Relaxed crystal structures

Nb3Zn3C (Fd-3m), relaxed in r2SCAN:
{"group": "Fd-3m", "origin": 2, "cell": {"a": 11.72}, "sites": [["Nb", "48f", 0.4445, 0.125, 0.125], ["Zn", "16c", 0, 0, 0], ["Zn", "32e", 0.2067, 0.2067, 0.2067], ["C", "16d", 0.5, 0.5, 0.5]]}

Zr3Zn3C (Fd-3m), relaxed in r2SCAN:
{"group": "Fd-3m", "origin": 2, "cell": {"a": 12.182}, "sites": [["Zr", "48f", 0.4342, 0.125, 0.125], ["Zn", "16c", 0, 0, 0], ["Zn", "32e", 0.2047, 0.2047, 0.2047], ["C", "16d", 0.5, 0.5, 0.5]]}

Zr3Ni3C (Fd-3m), relaxed in r2SCAN:
{"group": "Fd-3m", "origin": 2, "cell": {"a": 11.761}, "sites": [["Zr", "48f", 0.424, 0.125, 0.125], ["Ni", "16c", 0, 0, 0], ["Ni", "32e", 0.2015, 0.2015, 0.2015], ["C", "16d", 0.5, 0.5, 0.5]]}
